Crystal record: La4Y4SnGe3O2 (Amm2)

La4Y4SnGe3O2 was built from La2Y2Sn2O (I4/mmm; itself a constructed crystal) by replacing 75% of the Sn by Ge in an ordered pattern.

Method
r2SCAN: meta-GGA DFT (VASP), gave the structure
PBEsol: plane-wave DFT (VASP), relaxed for itself
SevenNet-0: machine-learned potential, relaxed for itself
GAM: plane-wave DFT (VASP), at the r2SCAN geometry

Computing times, on virtual CPUs of a shared AMD EPYC server
Method | k-points | One run
r2SCAN (VASP) | 5×5×5 | 8 min on 16 CPUs
PBEsol (VASP) | 5×5×5 | 3.9 min on 12 CPUs
GAM (VASP) | 5×5×5 | 13 min on 6 CPUs
SevenNet-0 | n/a | under 1 s on 1 CPU
One run is the wall time to compute the 14-atom cell from scratch, at fixed geometry with those k-points, plus any analysis of its bands, orbitals and charges, which differs between methods.

GAM is a nonseparable gradient functional of the Minnesota family, made for molecules, including those with transition metals. The density of states is a broadened average over interpolated bands, and can be 20% or more from the value at the Fermi level itself.

Structure
The crystal is orthorhombic (Amm2). Its primitive cell in extended XYZ format, in Å:
14
Lattice="4.6012 4.6012 0 4.6007 -4.6007 0 -2.3006 -2.3006 -8.2851" pbc="T T T"
O 0 0 -0.053
O 4.601 0 -0.022
Y 4.582 2.303 -0.035
Y 4.62 -2.302 -0.035
Y 6.904 -0.019 -0.035
Y 2.298 0.019 -0.035
Ge 2.301 2.301 -2.134
Ge 2.3 -2.3 -2.113
Ge 0 0 -6.162
Sn 4.601 0 -6.081
La 2.301 2.301 -5.34
La 2.3 -2.3 -5.337
La 4.601 0 -2.823
La 0 0 -2.933

Stability
At 0 K, SevenNet-0 finds no imaginary vibration in a supercell of 56 atoms. Its r2SCAN energy of mixing from La2Y2Sn2O and La2Y2Ge2O in the I4/mmm structure is +7 meV/atom.

Properties
Formation energy (eV/atom): r2SCAN gives −1.596, PBEsol gives −1.477, SevenNet-0 gives −1.482
Volume per atom (Å³): r2SCAN gives 25.06, PBEsol gives 24.16, SevenNet-0 gives 25.44
Bulk modulus (GPa): SevenNet-0 gives 69
Density of states within 0.4 eV of E_F (states/eV per atom): r2SCAN gives 0.75, PBEsol gives 0.77, GAM gives 0.99

It has no band gap in r2SCAN, and the states at the Fermi level are mainly La d and Y d.